Relaxed structures from a DFT study of Bi on Ge's site at the extrinsic stacking fault on (111) in Ge (Fd-3m)

They can include metastable forms, forms that only their symmetry keeps from distorting, and reference structures, such as a clean host or a free molecule. Many lattices were held, and may come from another functional. Learned potentials proposed many of the starting structures, and made any amorphous part.

A periodic cell with the fault and a point defect at one site (1 Bi and 167 Ge atoms), relaxed in r2SCAN:
168
Lattice="12.0491 -6.9566 0 0 13.9131 0 0 0 22.9983" pbc="T T T"
Ge 6.021 -3.476 2.443
Ge 10.03 -3.476 2.449
Ge 4.026 0.01 2.449
Ge 8.033 0 2.444
Ge 2.021 3.482 2.449
Ge 6.03 3.481 2.442
Ge 10.045 3.466 2.448
Ge 0 6.951 2.443
Ge 4.017 6.956 2.445
Ge 8.025 6.965 2.449
Ge 2.005 10.423 2.449
Ge 0.001 0 2.683
Ge 8.026 -4.634 3.271
Ge 2.051 -1.184 3.304
Ge 6.028 -1.161 3.267
Ge 10.04 -1.157 3.267
Ge 4.025 2.324 3.27
Ge 8.031 2.316 3.267
Ge 0.002 2.366 3.303
Ge 2.009 5.801 3.268
Ge 6.023 5.796 3.268
Ge 10.001 5.773 3.304
Ge 0 9.266 3.27
Ge 4.019 9.274 3.268
Ge 8.032 -4.637 5.728
Ge 6.026 -1.16 5.726
Ge 10.041 -1.158 5.726
Ge 4.019 2.32 5.728
Ge 8.032 2.318 5.726
Ge 2.009 5.799 5.727
Ge 6.024 5.797 5.727
Ge 0.001 9.272 5.728
Ge 4.018 9.274 5.727
Ge 2.024 -1.168 5.756
Ge 0.001 2.337 5.756
Ge 10.026 5.788 5.756
Ge 10.039 -5.796 6.548
Ge 8.034 -2.318 6.545
Ge 2.012 1.161 6.548
Ge 6.026 1.158 6.545
Ge 10.04 1.159 6.545
Ge 4.016 4.639 6.546
Ge 2.01 8.116 6.546
Ge 6.025 8.115 6.546
Ge 0.001 11.591 6.548
Ge 4.03 -2.326 6.562
Ge 8.02 4.629 6.562
Ge 0.001 4.653 6.562
Ge 10.04 -5.796 9.027
Ge 4.022 -2.322 9.037
Ge 8.034 -2.319 9.025
Ge 2.01 1.16 9.028
Ge 6.025 1.159 9.025
Ge 10.041 1.16 9.025
Ge 0.001 4.644 9.037
Ge 4.017 4.637 9.026
Ge 8.028 4.635 9.037
Ge 2.009 8.117 9.026
Ge 6.026 8.116 9.025
Ge 0 11.593 9.027
Ge 8.032 -4.637 9.844
Ge 2.01 -1.16 9.842
Ge 6.029 -1.158 9.845
Ge 10.038 -1.157 9.845
Ge 0.001 2.32 9.842
Ge 4.018 2.319 9.844
Ge 8.033 2.315 9.845
Ge 2.012 5.799 9.845
Ge 6.022 5.799 9.845
Ge 10.041 5.797 9.842
Ge 0 9.275 9.844
Ge 4.017 9.271 9.845
Ge 8.032 -4.637 12.294
Ge 2.009 -1.16 12.293
Ge 6.027 -1.158 12.294
Ge 10.039 -1.159 12.294
Ge 0.001 2.318 12.293
Ge 4.018 2.319 12.295
Ge 8.034 2.316 12.294
Ge 2.011 5.798 12.295
Ge 6.023 5.799 12.295
Ge 10.042 5.797 12.293
Ge 0.001 9.274 12.295
Ge 4.016 9.272 12.295
Ge 6.023 -3.477 13.105
Ge 10.042 -3.478 13.109
Ge 0.001 0 13.11
Ge 4.017 0 13.109
Ge 8.033 0 13.115
Ge 2.009 3.479 13.109
Ge 6.028 3.48 13.105
Ge 10.041 3.478 13.109
Ge 0 6.953 13.105
Ge 4.017 6.956 13.116
Ge 8.033 6.956 13.109
Ge 2.009 10.434 13.109
Ge 6.017 -3.474 15.582
Ge 10.04 -3.478 15.588
Ge 0.001 -0.001 15.591
Ge 4.019 0.002 15.588
Ge 8.033 0 15.593
Ge 2.01 3.48 15.588
Ge 6.033 3.483 15.582
Ge 10.042 3.475 15.588
Ge 0 6.947 15.582
Ge 4.017 6.956 15.594
Ge 8.032 6.957 15.587
Ge 2.009 10.432 15.588
Ge 8.024 -4.633 16.39
Ge 2.01 -1.161 16.405
Ge 6.024 -1.159 16.408
Ge 10.041 -1.161 16.409
Ge 0.001 2.32 16.405
Ge 4.026 2.325 16.391
Ge 8.034 2.319 16.408
Ge 2.009 5.796 16.409
Ge 6.026 5.798 16.409
Ge 10.041 5.796 16.404
Ge 0.001 9.264 16.39
Ge 4.016 9.276 16.409
Ge 8.012 -4.626 18.842
Ge 4.039 2.333 18.842
Ge 0 9.25 18.841
Ge 2.021 -1.166 18.865
Ge 6.027 -1.157 18.866
Ge 10.037 -1.16 18.866
Ge 0.001 2.333 18.864
Ge 8.034 2.315 18.866
Ge 2.011 5.798 18.867
Ge 6.023 5.799 18.867
Ge 10.03 5.789 18.864
Ge 4.016 9.272 18.867
Ge 10.023 -5.787 19.632
Ge 2.029 1.171 19.633
Ge 0.001 11.57 19.634
Ge 4.025 -2.324 19.686
Ge 8.031 -2.318 19.687
Ge 6.027 1.159 19.687
Ge 10.04 1.157 19.687
Ge 0 4.647 19.686
Ge 4.018 4.641 19.688
Ge 8.026 4.632 19.685
Ge 2.01 8.114 19.688
Ge 6.023 8.116 19.688
Ge 9.849 -5.687 22.073
Ge 4.021 -2.321 22.143
Ge 8.011 -2.301 22.148
Ge 10.036 1.13 22.148
Ge 6.053 1.169 22.148
Ge 2.201 1.271 22.073
Ge 0.001 4.643 22.144
Ge 8.029 4.634 22.143
Ge 4.039 4.657 22.149
Ge 2.015 8.086 22.149
Ge 5.998 8.126 22.148
Ge 0.002 11.372 22.074
Ge 6.023 -3.478 22.982
Ge 10.022 -3.425 22.986
Bi 0.001 0 22.981
Ge 4.074 -0.01 22.986
Ge 8.034 -0.001 22.982
Ge 10.005 3.434 22.985
Ge 2.029 3.533 22.986
Ge 6.027 3.479 22.982
Ge 7.977 6.946 22.987
Ge 0.001 6.955 22.982
Ge 4.018 6.956 22.983
Ge 2.046 10.39 22.986
